Relaxed structures from a DFT study of interstitial Na at the coherent twin boundary on (111) in CdTe (F-43m)

They can include metastable forms and reference structures, such as a clean host or a free molecule. Learned potentials proposed many of the starting structures, and made any amorphous part.

A guest at one site (Cd120NaTe120, charge +1), relaxed in r2SCAN:
241
Lattice="13.9106 -8.0313 0 0 16.0625 0 0 0 37.8799" pbc="T T T"
Na 2.319 1.338 1.877
Te 11.574 -4.004 2.821
Te 9.29 0.007 2.818
Te 13.897 0.01 2.818
Te 6.975 4.027 2.821
Te 11.591 3.999 2.818
Te 4.651 8.041 2.818
Te 9.259 8.038 2.817
Te 2.319 12.025 2.821
Te 6.958 12.03 2.818
Te 4.706 -0.041 2.854
Te 2.32 4.094 2.855
Te 13.843 7.991 2.854
Cd 13.852 -5.32 3.832
Cd 7.07 -1.404 3.835
Cd 11.595 -1.334 3.798
Cd 4.699 2.709 3.833
Cd 9.277 2.673 3.797
Cd 13.906 2.677 3.797
Cd 11.478 6.627 3.834
Cd 6.953 6.698 3.797
Cd 2.318 6.824 3.834
Cd 4.643 10.708 3.797
Cd 9.272 10.704 3.797
Cd 2.319 14.655 3.834
Te 9.27 -5.351 6.624
Te 2.319 -1.34 6.644
Te 6.956 -1.338 6.645
Te 11.588 -1.336 6.625
Te -0.001 2.679 6.643
Te 4.64 2.679 6.643
Te 9.278 2.681 6.624
Te 2.319 6.694 6.644
Te 6.961 6.696 6.624
Te 11.592 6.694 6.644
Te 0.001 10.704 6.624
Te 4.637 10.704 6.624
Cd 11.58 -6.686 7.595
Cd 9.279 -2.679 7.598
Cd 13.9 -2.668 7.594
Cd 2.319 1.34 7.598
Cd 6.969 1.345 7.595
Cd 11.592 1.339 7.591
Cd 13.909 5.34 7.594
Cd 4.649 5.364 7.593
Cd 9.27 5.352 7.598
Cd 2.319 9.375 7.598
Cd 6.956 9.371 7.591
Cd 4.639 13.371 7.594
Te 11.591 -6.692 10.425
Te 4.638 -2.676 10.425
Te 9.276 -2.677 10.428
Te 2.319 1.339 10.427
Te 6.956 1.339 10.425
Te 11.592 1.34 10.423
Te 0 5.356 10.425
Te 4.637 5.356 10.424
Te 9.271 5.354 10.428
Te 2.319 9.374 10.428
Te 6.955 9.371 10.423
Te -0.001 13.386 10.425
Cd 9.273 -5.355 11.38
Cd 13.909 -5.352 11.378
Cd 2.319 -1.34 11.378
Cd 6.957 -1.339 11.378
Cd 11.593 -1.336 11.38
Cd 4.639 2.679 11.378
Cd 9.275 2.676 11.38
Cd 13.909 2.678 11.38
Cd 2.319 6.696 11.378
Cd 6.954 6.695 11.379
Cd 11.591 6.693 11.378
Cd 4.639 10.709 11.38
Te 9.274 -5.354 14.209
Te 2.318 -1.337 14.207
Te 6.955 -1.337 14.207
Te 11.593 -1.337 14.208
Te 0 2.678 14.207
Te 4.637 2.678 14.207
Te 9.274 2.678 14.209
Te 2.319 6.694 14.207
Te 6.955 6.694 14.208
Te 11.592 6.694 14.207
Te 0 10.71 14.209
Te 4.637 10.71 14.209
Cd 6.956 -4.014 15.156
Cd 11.592 -4.015 15.156
Cd 0 0.001 15.155
Cd 4.637 0.001 15.155
Cd 9.274 0.001 15.156
Cd 2.318 4.017 15.155
Cd 6.955 4.017 15.155
Cd 11.592 4.017 15.156
Cd 0.001 8.032 15.156
Cd 4.637 8.032 15.156
Cd 9.274 8.032 15.156
Cd 2.319 12.048 15.156
Te 6.955 -4.015 17.99
Te 11.592 -4.015 17.989
Te 0 0.001 17.989
Te 4.637 0.001 17.989
Te 9.273 0.001 17.99
Te 2.318 4.016 17.989
Te 6.955 4.016 17.989
Te 11.592 4.017 17.99
Te 0 8.032 17.989
Te 4.637 8.031 17.989
Te 9.274 8.032 17.989
Te 2.318 12.048 17.989
Cd 11.592 -6.692 18.933
Cd 4.636 -2.676 18.933
Cd 9.274 -2.677 18.933
Cd 2.318 1.339 18.933
Cd 6.955 1.339 18.933
Cd 11.592 1.339 18.932
Cd 0 5.354 18.933
Cd 4.636 5.354 18.933
Cd 9.273 5.355 18.933
Cd 2.318 9.371 18.933
Cd 6.955 9.37 18.932
Cd 0 13.386 18.933
Te 11.592 -6.692 21.771
Te 4.636 -2.676 21.771
Te 9.273 -2.676 21.771
Te 2.318 1.339 21.771
Te 6.955 1.339 21.771
Te 11.592 1.339 21.769
Te 0 5.354 21.771
Te 4.637 5.354 21.77
Te 9.274 5.355 21.77
Te 2.318 9.37 21.77
Te 6.955 9.37 21.769
Te 0 13.386 21.771
Cd 9.273 -5.354 22.709
Cd 2.318 -1.338 22.711
Cd 6.955 -1.338 22.71
Cd 11.592 -1.338 22.709
Cd 0 2.678 22.71
Cd 4.636 2.677 22.71
Cd 9.274 2.677 22.709
Cd 2.318 6.693 22.71
Cd 6.955 6.693 22.708
Cd 11.592 6.693 22.71
Cd 0 10.709 22.709
Cd 4.637 10.709 22.709
Te 11.592 -1.337 25.55
Te 9.275 2.677 25.55
Te 6.956 6.694 25.55
Te 0 10.708 25.55
Te 4.638 10.708 25.55
Te 9.273 -5.354 25.55
Te 2.318 -1.338 25.552
Te 6.955 -1.338 25.552
Te 0 2.677 25.552
Te 4.637 2.677 25.552
Te 2.319 6.693 25.551
Te 11.592 6.693 25.551
Cd 6.955 -4.015 26.49
Cd 11.591 -4.015 26.488
Cd -0.001 0 26.491
Cd 4.637 0 26.491
Cd 9.274 0.001 26.49
Cd 2.318 4.016 26.491
Cd 6.957 4.017 26.487
Cd 11.593 4.016 26.49
Cd 0 8.031 26.49
Cd 4.637 8.031 26.49
Cd 9.274 8.032 26.49
Cd 2.318 12.046 26.487
Te 6.955 -4.015 29.341
Te 11.588 -4.012 29.338
Te 0 0.001 29.343
Te 4.637 0.001 29.343
Te 9.274 0.002 29.341
Te 2.319 4.016 29.343
Te 6.96 4.019 29.338
Te 11.593 4.017 29.341
Te 0 8.031 29.341
Te 4.637 8.031 29.341
Te 9.274 8.033 29.34
Te 2.319 12.042 29.338
Cd 9.272 -5.353 30.274
Cd 13.905 -5.35 30.264
Cd 6.957 -1.338 30.273
Cd 11.592 -1.336 30.274
Cd 4.643 2.682 30.264
Cd 9.276 2.678 30.274
Cd 2.319 6.695 30.272
Cd 6.956 6.695 30.274
Cd 11.591 6.693 30.272
Cd -0.001 10.708 30.274
Cd 4.638 10.708 30.274
Cd 2.319 14.718 30.264
Te 9.271 -5.353 33.122
Te 13.893 -5.343 33.116
Te 6.96 -1.34 33.122
Te 11.59 -1.336 33.122
Te 4.656 2.688 33.116
Te 9.277 2.679 33.122
Te 2.319 6.698 33.122
Te 6.958 6.695 33.121
Te 11.589 6.691 33.122
Te -0.001 10.706 33.121
Te 4.638 10.706 33.121
Te 2.319 14.703 33.116
Cd 2.319 1.339 33.921
Cd 4.649 -2.683 34.053
Cd 9.278 -2.679 34.059
Cd 6.967 1.333 34.053
Cd 11.592 1.339 34.061
Cd 13.9 5.348 34.052
Cd 0.001 5.368 34.053
Cd 4.637 5.368 34.052
Cd 9.271 5.353 34.058
Cd 2.318 9.375 34.059
Cd 6.955 9.37 34.06
Cd 11.582 9.364 34.053
Te 2.32 1.339 36.831
Te 11.573 -6.683 36.904
Te 9.274 -2.677 36.907
Te 13.893 -2.665 36.904
Te 6.976 1.348 36.905
Te 11.593 1.339 36.909
Te 13.909 5.333 36.904
Te 4.655 5.367 36.904
Te 9.274 5.354 36.907
Te 2.319 9.37 36.907
Te 6.956 9.371 36.908
Te 4.639 13.363 36.904
Cd 4.699 -0.036 37.812
Cd 2.319 4.088 37.814
Cd 13.851 7.997 37.812
Cd 6.968 -4.021 37.855
Cd 11.585 -4.011 37.86
Cd 9.285 -0.007 37.855
Cd 6.963 4.021 37.86
Cd 11.581 4.011 37.855
Cd 0.001 8.044 37.854
Cd 4.637 8.045 37.854
Cd 9.264 8.024 37.854
Cd 2.318 12.038 37.859

A guest at one site (Cd120NaTe120, charge +1), relaxed in r2SCAN:
241
Lattice="13.9106 -8.0313 0 0 16.0625 0 0 0 37.8799" pbc="T T T"
Te 6.954 -4.016 2.82
Te 11.587 -4.012 2.817
Te 0 0.001 2.822
Te 4.636 0.001 2.822
Te 9.273 0.001 2.819
Te 13.909 0 2.819
Te 2.318 4.016 2.822
Te 6.959 4.019 2.817
Te 11.592 4.016 2.819
Te 4.637 8.032 2.819
Te 9.273 8.033 2.819
Te 2.318 12.042 2.817
Cd 13.904 -5.35 3.743
Cd 6.956 -1.339 3.749
Cd 4.642 2.681 3.743
Cd 2.318 6.695 3.749
Cd 11.59 6.692 3.749
Cd 2.318 14.718 3.743
Cd 9.272 -5.354 3.753
Cd 11.591 -1.336 3.753
Cd 9.275 2.678 3.752
Cd 13.909 2.676 3.753
Cd 6.955 6.695 3.753
Cd 4.637 10.708 3.753
Te 9.271 -5.352 6.601
Te 13.892 -5.343 6.596
Te 6.959 -1.34 6.598
Te 11.59 -1.336 6.601
Te 4.656 2.689 6.597
Te 9.277 2.678 6.6
Te 2.318 6.698 6.598
Te 6.958 6.695 6.601
Te 11.588 6.691 6.599
Te -0.001 10.706 6.601
Te 4.638 10.706 6.601
Te 2.318 14.703 6.597
Cd 2.319 1.339 7.404
Cd 4.649 -2.683 7.536
Cd 9.276 -2.678 7.542
Cd 6.967 1.331 7.536
Cd 11.592 1.339 7.543
Cd 13.898 5.349 7.536
Cd 0.001 5.368 7.535
Cd 4.636 5.369 7.536
Cd 9.271 5.353 7.542
Cd 2.318 9.374 7.542
Cd 6.955 9.37 7.544
Cd 11.581 9.363 7.536
Te 2.318 1.339 10.32
Te 4.656 -2.689 10.393
Te 9.275 -2.677 10.396
Te 6.976 1.329 10.393
Te 11.593 1.339 10.397
Te 13.893 5.342 10.393
Te -0.001 5.377 10.392
Te 4.639 5.377 10.393
Te 9.274 5.354 10.396
Te 2.319 9.371 10.396
Te 6.955 9.37 10.397
Te 11.573 9.36 10.393
Cd 9.264 -5.347 11.342
Cd 13.849 -5.318 11.303
Cd 6.964 -1.343 11.349
Cd 11.582 -1.332 11.343
Cd 4.698 2.712 11.299
Cd 9.285 2.685 11.343
Cd 2.319 6.702 11.349
Cd 6.968 6.699 11.343
Cd 11.585 6.689 11.349
Cd 0.002 10.696 11.343
Cd 4.636 10.696 11.344
Cd 2.319 14.654 11.301
Na 2.319 1.339 13.245
Te 13.843 -5.314 14.223
Te 6.975 -1.349 14.189
Te 11.592 -1.321 14.186
Te 4.707 2.717 14.221
Te 9.29 2.671 14.186
Te 13.898 2.667 14.186
Te 2.319 6.716 14.19
Te 6.959 6.71 14.186
Te 11.573 6.682 14.189
Te 4.652 10.699 14.187
Te 9.259 10.702 14.186
Te 2.32 14.645 14.222
Cd 11.479 -3.949 15.202
Cd 4.698 -0.034 15.201
Cd 9.278 0.005 15.165
Cd 13.906 0 15.166
Cd 11.596 4.01 15.165
Cd 2.321 4.085 15.2
Cd 7.069 4.081 15.203
Cd 4.644 8.031 15.165
Cd 9.271 8.037 15.166
Cd 13.851 7.996 15.2
Cd 2.319 11.916 15.203
Cd 6.954 12.043 15.166
Te 6.961 -4.017 17.993
Te 11.593 -4.015 18.012
Te -0.001 -0.001 18.011
Te 4.64 -0.001 18.012
Te 9.279 -0.003 17.992
Te 2.319 4.018 18.011
Te 6.957 4.016 18.013
Te 11.589 4.014 17.993
Te 0.002 8.036 17.993
Te 4.637 8.036 17.992
Te 9.27 8.029 17.993
Te 2.319 12.047 18.013
Cd 9.271 -2.674 18.963
Cd 2.319 1.339 18.961
Cd 6.97 1.333 18.958
Cd 11.593 1.339 18.954
Cd 13.9 5.346 18.959
Cd -0.001 5.368 18.958
Cd 4.639 5.368 18.959
Cd 9.279 5.357 18.962
Cd 2.32 9.365 18.962
Cd 6.955 9.37 18.954
Cd 11.58 9.364 18.958
Cd 4.649 13.376 18.958
Te 11.592 -6.693 21.784
Te 4.638 -2.678 21.784
Te 9.273 -2.676 21.788
Te 2.319 1.338 21.785
Te 6.957 1.338 21.784
Te 11.593 1.338 21.781
Te 0 5.355 21.784
Te 4.638 5.355 21.784
Te 9.275 5.355 21.787
Te 2.319 9.369 21.787
Te 6.956 9.37 21.781
Te 0 13.385 21.784
Cd 9.273 -5.354 22.737
Cd 6.955 -1.338 22.739
Cd 11.592 -1.337 22.737
Cd -0.001 2.678 22.735
Cd 4.639 2.678 22.735
Cd 9.276 2.677 22.736
Cd 2.319 6.692 22.739
Cd 6.957 6.695 22.736
Cd 11.593 6.693 22.739
Cd -0.001 10.707 22.737
Cd 4.639 10.707 22.737
Cd 2.319 14.722 22.735
Te 9.274 -5.354 25.566
Te 2.318 -1.338 25.565
Te 6.955 -1.338 25.567
Te 11.593 -1.338 25.566
Te 0 2.677 25.565
Te 4.637 2.677 25.564
Te 9.274 2.677 25.566
Te 2.319 6.693 25.567
Te 6.955 6.693 25.566
Te 11.592 6.693 25.567
Te 0 10.709 25.566
Te 4.637 10.709 25.566
Cd 6.955 -4.016 26.519
Cd 11.592 -4.015 26.518
Cd 0 0 26.519
Cd 4.636 0.001 26.518
Cd 9.274 0 26.519
Cd 2.319 4.015 26.518
Cd 6.955 4.016 26.518
Cd 11.592 4.016 26.519
Cd 0 8.032 26.519
Cd 4.637 8.032 26.519
Cd 9.273 8.032 26.519
Cd 2.318 12.047 26.518
Te 6.955 -4.015 29.358
Te 11.592 -4.015 29.357
Te 0 0 29.357
Te 4.636 0.001 29.357
Te 9.273 0 29.357
Te 2.318 4.016 29.357
Te 6.954 4.016 29.356
Te 11.591 4.016 29.357
Te 0 8.032 29.357
Te 4.636 8.032 29.357
Te 9.273 8.032 29.357
Te 2.318 12.048 29.357
Cd 9.274 -5.354 30.302
Cd 2.318 -1.338 30.302
Cd 6.955 -1.338 30.301
Cd 11.592 -1.338 30.302
Cd 0 2.677 30.302
Cd 4.636 2.677 30.302
Cd 9.273 2.677 30.301
Cd 2.318 6.693 30.301
Cd 6.955 6.693 30.301
Cd 11.592 6.693 30.301
Cd 0 10.709 30.301
Cd 4.636 10.709 30.302
Te 9.273 -5.354 33.138
Te 2.318 -1.338 33.139
Te 6.954 -1.338 33.138
Te 11.592 -1.338 33.138
Te 0 2.677 33.139
Te 4.636 2.677 33.139
Te 9.273 2.677 33.138
Te 2.318 6.693 33.138
Te 6.954 6.693 33.138
Te 11.592 6.693 33.138
Te -0.001 10.709 33.138
Te 4.636 10.709 33.138
Cd 11.592 -6.692 34.078
Cd 4.636 -2.676 34.078
Cd 9.273 -2.677 34.077
Cd 2.318 1.339 34.078
Cd 6.954 1.339 34.078
Cd 11.591 1.339 34.077
Cd 0 5.355 34.078
Cd 4.636 5.355 34.078
Cd 9.273 5.355 34.076
Cd 2.318 9.37 34.077
Cd 6.955 9.37 34.077
Cd -0.001 13.386 34.078
Te 11.592 -6.693 36.92
Te 4.636 -2.676 36.92
Te 9.272 -2.676 36.918
Te 2.318 1.339 36.92
Te 6.954 1.339 36.919
Te 11.591 1.339 36.918
Te -0.001 5.354 36.919
Te 4.636 5.354 36.919
Te 9.274 5.355 36.918
Te 2.317 9.369 36.918
Te 6.954 9.37 36.919
Te -0.001 13.386 36.92
Cd 6.954 -4.015 37.854
Cd 11.59 -4.015 37.851
Cd -0.001 0 37.856
Cd 4.636 0.001 37.855
Cd 9.273 0.001 37.854
Cd 2.318 4.016 37.855
Cd 6.956 4.017 37.851
Cd 11.591 4.016 37.854
Cd -0.001 8.032 37.854
Cd 4.636 8.032 37.854
Cd 9.273 8.032 37.854
Cd 2.318 12.046 37.852

A guest at one site (Cd120NaTe120, charge +1), relaxed in r2SCAN:
241
Lattice="13.9106 -8.0313 0 0 16.0625 0 0 0 37.8799" pbc="T T T"
Te 0.001 0.002 2.738
Te 6.955 -4.014 2.814
Te 11.574 -4.002 2.811
Te 4.657 0.012 2.811
Te 9.274 0.002 2.815
Te 2.337 4.03 2.811
Te 6.957 4.017 2.814
Te 11.592 3.995 2.812
Te 0.001 8.032 2.814
Te 4.638 8.032 2.815
Te 9.255 8.043 2.811
Te 2.321 12.026 2.812
Cd 2.381 -1.373 3.719
Cd 0 2.75 3.719
Cd 11.532 6.659 3.717
Cd 9.266 -5.347 3.767
Cd 6.967 -1.344 3.761
Cd 11.594 -1.324 3.761
Cd 4.646 2.684 3.767
Cd 9.263 2.673 3.762
Cd 2.319 6.707 3.762
Cd 6.946 6.686 3.762
Cd 0.001 10.7 3.768
Cd 4.65 10.704 3.762
Na 0.001 0.001 5.664
Te 9.255 -5.341 6.608
Te 2.388 -1.377 6.64
Te 6.971 -1.33 6.604
Te 11.579 -1.326 6.605
Te 4.657 2.69 6.608
Te 9.273 2.662 6.605
Te 0 2.759 6.64
Te 2.333 6.705 6.605
Te 6.941 6.701 6.605
Te 11.523 6.654 6.639
Te 0.001 10.687 6.609
Te 4.64 10.693 6.605
Cd 11.532 -6.657 7.622
Cd 4.751 -2.741 7.625
Cd 9.277 -2.67 7.589
Cd 6.959 1.335 7.589
Cd 11.587 1.34 7.59
Cd 2.379 1.375 7.622
Cd 9.161 5.29 7.625
Cd 4.635 5.362 7.589
Cd 0 5.487 7.624
Cd 2.325 9.371 7.591
Cd 6.953 9.366 7.589
Cd 0 13.318 7.623
Te 11.589 -6.689 10.438
Te 4.644 -2.679 10.44
Te 9.276 -2.675 10.421
Te 2.321 1.343 10.437
Te 6.954 1.339 10.421
Te 11.591 1.343 10.422
Te 0 5.365 10.439
Te 4.634 5.356 10.422
Te 9.267 5.352 10.44
Te 2.32 9.374 10.423
Te 6.957 9.37 10.422
Te 0 13.384 10.438
Cd 9.263 -5.346 11.389
Cd 2.322 -1.338 11.384
Cd 6.965 -1.334 11.388
Cd 11.585 -1.329 11.388
Cd 0 2.684 11.384
Cd 4.647 2.685 11.388
Cd 9.271 2.669 11.389
Cd 2.325 6.702 11.388
Cd 6.945 6.698 11.388
Cd 11.588 6.693 11.385
Cd 0 10.699 11.389
Cd 4.64 10.701 11.389
Te 9.273 -5.352 14.213
Te 2.32 -1.337 14.209
Te 6.957 -1.337 14.214
Te 11.591 -1.335 14.214
Te 0 2.68 14.209
Te 4.637 2.679 14.213
Te 9.272 2.677 14.214
Te 2.319 6.696 14.214
Te 6.953 6.695 14.214
Te 11.59 6.694 14.21
Te 0 10.71 14.214
Te 4.638 10.709 14.214
Cd 6.955 -4.014 15.166
Cd 11.592 -4.012 15.164
Cd 0 0.002 15.16
Cd 4.638 0.002 15.163
Cd 9.274 0.002 15.169
Cd 2.319 4.019 15.163
Cd 6.955 4.018 15.166
Cd 11.591 4.016 15.164
Cd 0 8.033 15.166
Cd 4.636 8.033 15.169
Cd 9.271 8.033 15.164
Cd 2.319 12.047 15.164
Te 6.955 -4.015 17.995
Te 11.592 -4.015 17.993
Te -0.001 0.001 17.99
Te 4.636 0 17.993
Te 9.273 0.001 17.998
Te 2.317 4.016 17.993
Te 6.954 4.016 17.995
Te 11.591 4.017 17.994
Te -0.001 8.032 17.996
Te 4.636 8.032 17.998
Te 9.273 8.032 17.994
Te 2.318 12.048 17.994
Cd 11.592 -6.693 18.941
Cd 4.636 -2.676 18.942
Cd 9.274 -2.677 18.943
Cd 2.317 1.339 18.94
Cd 6.953 1.339 18.943
Cd 11.592 1.34 18.943
Cd -0.001 5.355 18.942
Cd 4.635 5.354 18.943
Cd 9.272 5.355 18.943
Cd 2.317 9.372 18.943
Cd 6.955 9.371 18.943
Cd -0.001 13.387 18.941
Te 11.592 -6.693 21.774
Te 4.636 -2.677 21.776
Te 9.274 -2.678 21.776
Te 2.318 1.338 21.774
Te 6.954 1.338 21.776
Te 11.592 1.339 21.777
Te -0.001 5.354 21.776
Te 4.636 5.354 21.776
Te 9.273 5.354 21.776
Te 2.318 9.37 21.777
Te 6.955 9.37 21.776
Te -0.001 13.386 21.775
Cd 9.274 -5.355 22.719
Cd 2.318 -1.339 22.718
Cd 6.955 -1.339 22.719
Cd 11.592 -1.339 22.719
Cd -0.001 2.676 22.718
Cd 4.635 2.676 22.719
Cd 9.273 2.677 22.719
Cd 2.318 6.693 22.719
Cd 6.954 6.692 22.719
Cd 11.592 6.692 22.719
Cd -0.001 10.709 22.72
Cd 4.636 10.708 22.719
Te 9.274 -5.356 25.557
Te 2.318 -1.34 25.556
Te 6.955 -1.34 25.556
Te 11.592 -1.34 25.556
Te 0 2.675 25.556
Te 4.637 2.676 25.556
Te 9.274 2.676 25.556
Te 2.319 6.692 25.556
Te 6.955 6.692 25.556
Te 11.592 6.692 25.556
Te 0 10.708 25.557
Te 4.637 10.707 25.556
Cd 6.955 -4.017 26.499
Cd 11.593 -4.017 26.5
Cd 0 -0.001 26.5
Cd 4.637 -0.002 26.5
Cd 9.274 -0.001 26.5
Cd 2.318 4.014 26.5
Cd 6.955 4.014 26.499
Cd 11.592 4.015 26.5
Cd 0 8.03 26.499
Cd 4.637 8.03 26.5
Cd 9.274 8.03 26.5
Cd 2.319 12.046 26.5
Te 6.954 -4.017 29.345
Te 11.593 -4.017 29.346
Te 0 -0.002 29.347
Te 4.637 -0.002 29.346
Te 9.274 -0.002 29.347
Te 2.319 4.014 29.346
Te 6.957 4.015 29.345
Te 11.593 4.014 29.347
Te 0 8.028 29.346
Te 4.637 8.03 29.347
Te 9.274 8.029 29.347
Te 2.319 12.046 29.347
Cd 9.273 -5.355 30.279
Cd 2.319 -1.34 30.282
Cd 6.956 -1.34 30.282
Cd 11.592 -1.34 30.282
Cd 0.001 2.675 30.282
Cd 4.639 2.676 30.278
Cd 9.274 2.675 30.282
Cd 2.319 6.691 30.282
Cd 6.956 6.691 30.282
Cd 11.593 6.691 30.283
Cd 0.001 10.705 30.279
Cd 4.637 10.707 30.282
Te 9.269 -5.352 33.123
Te 2.319 -1.339 33.128
Te 6.955 -1.339 33.127
Te 11.592 -1.34 33.127
Te 0 2.676 33.128
Te 4.642 2.679 33.123
Te 9.275 2.676 33.127
Te 2.319 6.691 33.127
Te 6.957 6.692 33.127
Te 11.593 6.692 33.129
Te 0.001 10.702 33.124
Te 4.636 10.708 33.127
Cd 11.587 -6.69 34.049
Cd 2.325 1.341 34.049
Cd 0.001 13.378 34.05
Cd 4.638 -2.678 34.058
Cd 9.273 -2.676 34.059
Cd 6.957 1.338 34.059
Cd 11.592 1.336 34.06
Cd 0.001 5.354 34.058
Cd 4.638 5.355 34.059
Cd 9.274 5.353 34.058
Cd 2.32 9.368 34.06
Cd 6.954 9.369 34.059
Te 11.574 -6.682 36.902
Te 4.641 -2.68 36.908
Te 9.271 -2.675 36.908
Te 2.337 1.349 36.902
Te 6.959 1.339 36.908
Te 11.592 1.335 36.908
Te 0 5.358 36.908
Te 4.64 5.356 36.908
Te 9.271 5.352 36.909
Te 2.32 9.366 36.908
Te 6.952 9.371 36.908
Te 0 13.364 36.903
Cd 0 0 37.707
Cd 6.959 -4.018 37.845
Cd 11.593 -4.003 37.839
Cd 4.648 -0.007 37.839
Cd 9.274 0 37.847
Cd 2.319 4.028 37.84
Cd 6.952 4.013 37.845
Cd 11.582 4.008 37.84
Cd 0 8.035 37.846
Cd 4.638 8.031 37.847
Cd 9.263 8.025 37.839
Cd 2.33 12.04 37.84
